Relaxed surfaces of NiGeO2 (P21)

Miller indices refer to the conventional cell with roughly a = 4.7 Å, b = 4.9 Å, c = 5.6 Å, beta = 106.5°. A slab's termination, or an adsorbate's site, needn't be the most stable one. Unless it was free, the lattice is the bulk crystal's, which may come from another functional.

A (10-1) slab (8 Ge, 8 Ni and 16 O atoms), relaxed in r2SCAN+U:
32
Lattice="4.9424 0 0 0 6.1767 0 0 0 28.2005" pbc="T T F"
Ge 4.07 4.05 6.835
Ni 2.549 1.074 7.337
O 3.522 5.727 7.478
O 2.684 2.96 7.555
O 0.188 4.063 8.449
O 1.024 1.334 8.482
Ni 4.908 5.975 8.887
Ge 1.524 3.006 9.028
Ge 3.984 0.259 11.044
Ni 2.449 3.415 11.178
O 3.52 1.911 11.596
O 2.599 5.38 11.565
O 0.131 0.205 12.562
O 1.05 3.672 12.55
Ni 4.922 2.166 12.967
Ge 1.517 5.33 13.087
Ge 3.988 2.612 15.113
Ni 2.451 5.776 15.234
O 2.602 1.56 15.638
O 3.521 4.27 15.65
O 0.128 2.562 16.636
O 1.049 6.031 16.604
Ni 4.92 4.527 17.022
Ge 1.513 1.506 17.156
Ge 3.995 4.936 19.172
Ni 2.437 1.967 19.313
O 3.495 0.431 19.718
O 2.659 3.879 19.751
O 0.213 4.981 20.645
O 1.051 2.215 20.722
Ni 0.078 0.691 20.864
Ge 1.599 3.892 21.366

A (11-1) slab (16 Ge, 16 Ni and 32 O atoms), relaxed in r2SCAN+U with the first 32 atoms held:
64
Lattice="6.1767 0 0 -1.4706 12.7965 0 0 0 24.7967" pbc="T T F"
O 4.03 0.263 10.129
O 0.206 6.661 10.129
Ni 5.994 0.626 10.34
Ni 2.17 7.024 10.34
Ni 3.418 3.969 10.516
Ni -0.405 10.368 10.516
O 3.674 5.924 10.68
O -0.149 12.322 10.68
O 5.383 4.106 10.912
O 1.559 10.505 10.912
Ge 0.262 2.711 11.404
Ge 5.327 5.909 11.403
Ge 2.615 9.109 11.404
Ge 1.503 12.308 11.403
O 1.914 3.423 11.529
O 4.268 9.821 11.529
O 0.206 2.844 13.267
O 2.559 9.242 13.267
Ni 2.17 3.206 13.479
Ni 4.523 9.604 13.479
Ni 3.418 0.152 13.654
Ni -0.405 6.55 13.654
O 3.674 2.106 13.818
O -0.149 8.504 13.818
O 5.383 0.289 14.051
O 1.559 6.687 14.051
Ge 5.327 2.092 14.542
Ge 2.615 5.291 14.542
Ge 1.503 8.49 14.542
Ge -1.209 11.689 14.542
O 4.268 6.004 14.668
O 0.444 12.402 14.668
O 4.208 4.009 7.028
O 0.385 10.407 7.027
Ni -0.211 4.407 7.258
Ni 2.142 10.805 7.258
O 1.361 3.407 7.449
O 3.714 9.805 7.449
Ni 1.076 1.514 7.58
Ni 3.429 7.912 7.58
O 2.969 1.531 7.837
O -0.855 7.929 7.837
Ge 3.065 3.424 8.224
Ge -0.759 9.822 8.224
Ge 4.051 0.126 8.286
O 5.739 0.811 8.344
Ge 0.227 6.525 8.286
O 1.915 7.209 8.344
O 2.564 5.364 16.384
O -1.26 11.762 16.384
Ni 4.494 5.727 16.613
Ni 0.67 12.126 16.613
Ni 5.702 2.811 16.817
Ni 1.879 9.209 16.817
O -0.134 4.734 16.913
O 2.219 11.132 16.913
Ge 2.646 1.544 17.335
O 1.452 2.844 17.294
Ge 4.999 7.942 17.335
O 3.805 9.242 17.294
O 4.131 2.288 17.702
O 0.308 8.686 17.702
Ge 1.484 4.77 17.817
Ge 3.837 11.168 17.817

A (100) slab (12 Ge, 12 Ni and 24 O atoms), relaxed in r2SCAN+U with the first 16 atoms held:
48
Lattice="4.9424 0 0 0 11.1589 0 0 0 26.8929" pbc="T T F"
Ge 1.536 1.093 11.488
Ge 1.536 6.672 11.488
O 0.146 2.185 11.91
O 0.146 7.765 11.91
O 3.537 4.066 12.486
O 3.537 9.645 12.486
Ni 2.471 5.414 13.283
Ni 2.471 10.994 13.283
Ni 0 3.245 13.61
Ni 0 8.824 13.61
O 1.065 4.593 14.407
O 1.065 10.173 14.407
O 2.617 0.894 14.983
O 2.617 6.474 14.983
Ge 4.007 1.987 15.405
Ge 4.007 7.567 15.405
Ge 2.53 4.355 7.06
O 2.539 0.677 7.625
Ge 3.204 10.311 8
O 1.221 3.694 8.1
O 3.262 5.633 8.121
O 1.881 9.095 8.19
Ni 1.589 1.879 8.77
Ni 2.27 7.19 8.758
Ni 4.831 4.769 9.103
Ni 0.342 9.909 9.135
O 0.932 6.197 9.844
O 0.888 0.443 9.924
O 2.571 2.273 10.492
O 2.676 7.819 10.572
Ge 3.997 3.331 10.898
Ge 4.053 8.916 10.927
Ge 1.582 5.323 15.966
Ge 1.526 10.908 15.995
O 0.205 6.42 16.32
O 0.1 0.807 16.401
O 3.359 2.637 16.969
O 3.403 8.042 17.048
Ni 2.813 4.329 17.757
Ni 2.36 9.47 17.79
Ni 4.06 1.201 18.123
Ni 4.741 7.048 18.135
O 4.352 5.144 18.703
O 0.791 8.606 18.772
O 3.693 10.545 18.793
Ge 0.733 3.928 18.893
O 0.068 2.403 19.268
Ge 0.059 9.884 19.833
